Relaxed structures from a DFT study of a free-standing (111) film of 8 cation layers cut from cubic (fluorite, Fm-3m) CeO2; bare

They can include metastable forms, forms that only their symmetry keeps from distorting, and reference structures, such as a clean host or a free molecule. Many lattices were held, and may come from another functional. Learned potentials proposed many of the starting structures, and made any amorphous part.

A film (32 Ce and 64 O atoms), relaxed in r2SCAN+rVV10:
96
Lattice="7.6747 0 0 3.8374 6.6465 0 0 0 37.4" pbc="T T F"
O 0.005 0.005 6.989
O 3.842 0.005 6.989
O 1.924 3.328 6.989
O 5.761 3.328 6.989
Ce 1.923 1.113 7.748
Ce 5.761 1.113 7.748
Ce 3.842 4.436 7.748
Ce 7.679 4.436 7.748
O 3.842 2.22 8.539
O 7.679 2.22 8.539
O 5.761 5.543 8.539
O 9.598 5.543 8.539
O 1.923 1.112 10.061
O 5.76 1.112 10.061
O 3.842 4.436 10.061
O 7.679 4.436 10.061
Ce 3.841 2.22 10.859
Ce 7.679 2.22 10.859
Ce 5.76 5.543 10.859
Ce 9.597 5.543 10.859
O 0.004 0.004 11.642
O 3.841 0.004 11.642
O 1.923 3.327 11.642
O 5.76 3.327 11.642
O 3.84 2.219 13.213
O 7.678 2.219 13.213
O 5.759 5.542 13.213
O 9.596 5.542 13.213
Ce 0.003 0.003 13.996
Ce 3.84 0.003 13.996
Ce 1.922 3.326 13.996
Ce 5.759 3.326 13.996
O 1.921 1.111 14.78
O 5.759 1.111 14.78
O 3.84 4.434 14.78
O 7.677 4.434 14.78
O 0.002 0.003 16.348
O 3.84 0.003 16.348
O 1.921 3.326 16.348
O 5.758 3.326 16.348
Ce 1.921 1.11 17.132
Ce 5.758 1.11 17.132
Ce 3.839 4.433 17.132
Ce 7.677 4.433 17.132
O 3.839 2.218 17.916
O 7.677 2.218 17.916
O 5.758 5.541 17.916
O 9.595 5.541 17.916
O 1.92 1.109 19.483
O 5.757 1.109 19.483
O 3.838 4.432 19.483
O 7.676 4.432 19.483
Ce 3.838 2.217 20.268
Ce 7.675 2.217 20.268
Ce 5.757 5.54 20.268
Ce 9.594 5.54 20.268
O 0 0.001 21.052
O 3.838 0.001 21.052
O 1.919 3.324 21.052
O 5.756 3.324 21.052
O 3.837 2.216 22.619
O 7.674 2.216 22.619
O 5.756 5.539 22.619
O 9.593 5.539 22.619
Ce -0.001 0 23.403
Ce 3.837 0 23.403
Ce 1.918 3.323 23.403
Ce 5.755 3.323 23.403
O 1.918 1.107 24.187
O 5.755 1.107 24.187
O 3.836 4.43 24.187
O 7.674 4.43 24.187
O 5.754 3.322 25.758
O 9.592 3.322 25.758
O 7.673 6.645 25.758
O 11.51 6.645 25.758
Ce 1.917 1.106 26.541
Ce 5.754 1.106 26.541
Ce 3.835 4.429 26.541
Ce 7.673 4.429 26.541
O 3.835 2.213 27.339
O 7.672 2.213 27.339
O 5.754 5.537 27.339
O 9.591 5.537 27.339
O 1.916 1.105 28.861
O 5.753 1.105 28.861
O 3.834 4.428 28.861
O 7.672 4.428 28.861
Ce 3.834 2.213 29.652
Ce 7.672 2.213 29.652
Ce 5.753 5.536 29.652
Ce 9.59 5.536 29.652
O 5.752 3.32 30.411
O 9.59 3.32 30.411
O 7.671 6.643 30.411
O 11.508 6.643 30.411
